Relaxed surfaces of GaSnPt (P4/nmm)

Miller indices refer to the conventional cell with roughly a = 4.4 Å, c = 6.1 Å. A slab's termination, or an adsorbate's site, needn't be the most stable one. Unless it was free, the lattice is the bulk crystal's, which may come from another functional.

A (101) slab (4 Ga, 4 Pt and 4 Sn atoms), relaxed in RPBE:
12
Lattice="4.5106 0 0 0 7.7084 0 0 0 19.7667" pbc="T T F"
Sn 1.128 0.576 6.925
Ga 3.383 4.383 7.498
Pt 1.128 5.574 8.109
Pt 3.383 1.906 8.152
Ga 1.128 2.999 8.934
Sn 3.383 7.019 8.898
Ga 3.383 1.861 10.833
Sn 1.128 5.549 10.868
Pt 1.128 2.953 11.615
Pt 3.383 6.993 11.658
Ga 1.128 0.476 12.268
Sn 3.383 4.283 12.842

A (101) slab with H added as an adsorbate (8 Ga, 1 H, 8 Pt and 8 Sn atoms), relaxed in RPBE with the first 12 atoms held:
25
Lattice="4.5106 7.7084 0 -4.5106 7.7084 0 0 0 19.7667" pbc="T T F"
Sn -3.383 8.285 5.675
Sn 1.128 8.285 5.675
Ga -1.128 4.383 6.248
Ga -1.128 12.091 6.248
Pt 1.128 5.574 6.859
Pt -1.128 9.615 6.902
Pt 3.383 9.615 6.902
Pt 1.128 13.283 6.859
Sn -1.128 7.019 7.648
Sn 3.383 7.019 7.648
Ga 1.128 2.999 7.684
Ga 1.128 10.707 7.684
Ga -1.128 9.564 9.541
Sn 1.156 5.516 9.611
Ga 3.383 9.546 9.585
Sn 1.099 13.225 9.611
Pt 1.128 2.931 10.372
Pt -1.128 6.943 10.386
Pt 1.127 10.64 10.372
Pt 3.383 6.986 10.523
Ga -3.333 8.184 10.961
Ga 1.078 8.184 10.961
Sn -1.128 4.263 11.59
Sn -1.128 11.86 11.66
H 3.383 6.999 12.144

A (101) slab with OH added as an adsorbate (8 Ga, 1 H, 1 O, 8 Pt and 8 Sn atoms), relaxed in RPBE with the first 12 atoms held:
26
Lattice="4.5106 7.7084 0 -4.5106 7.7084 0 0 0 19.7667" pbc="T T F"
Sn -3.383 8.285 5.675
Sn 1.128 8.285 5.675
Ga -1.128 4.383 6.248
Ga -1.128 12.091 6.248
Pt 1.128 5.574 6.859
Pt -1.128 9.615 6.902
Pt 3.383 9.615 6.902
Pt 1.128 13.283 6.859
Sn -1.128 7.019 7.648
Sn 3.383 7.019 7.648
Ga 1.128 2.999 7.684
Ga 1.128 10.707 7.684
Sn 1.125 5.529 9.606
Ga -1.139 9.523 9.595
Ga 3.392 9.523 9.595
Sn 1.132 13.293 9.64
Pt 1.125 2.912 10.332
Pt 1.128 10.667 10.333
Pt -1.112 6.985 10.392
Pt 3.369 6.984 10.381
Ga 1.13 8.202 11.03
Ga -3.394 8.199 11.316
Sn -1.121 4.256 11.575
Sn -1.131 11.978 11.565
O -3.47 8.143 13.166
H -2.6 7.931 13.543

A (101) slab with OH added as an adsorbate (8 Ga, 1 H, 1 O, 8 Pt and 8 Sn atoms), relaxed in RPBE with the first 12 atoms held:
26
Lattice="4.5106 7.7084 0 -4.5106 7.7084 0 0 0 19.7667" pbc="T T F"
Sn -3.383 8.285 5.675
Sn 1.128 8.285 5.675
Ga -1.128 4.383 6.248
Ga -1.128 12.091 6.248
Pt 1.128 5.574 6.859
Pt -1.128 9.615 6.902
Pt 3.383 9.615 6.902
Pt 1.128 13.283 6.859
Sn -1.128 7.019 7.648
Sn 3.383 7.019 7.648
Ga 1.128 2.999 7.684
Ga 1.128 10.707 7.684
Sn 1.057 5.545 9.618
Ga -1.126 9.506 9.593
Ga 3.388 9.522 9.587
Sn 1.201 13.254 9.62
Pt 1.12 2.933 10.361
Pt 3.386 6.948 10.383
Pt -1.126 7.003 10.438
Pt 1.144 10.641 10.354
Ga -3.403 8.181 11.055
Ga 1.155 8.181 11.05
Sn -1.125 12.01 11.464
Sn -1.125 4.224 11.656
O -1.099 12.065 13.501
H -1.154 11.164 13.867
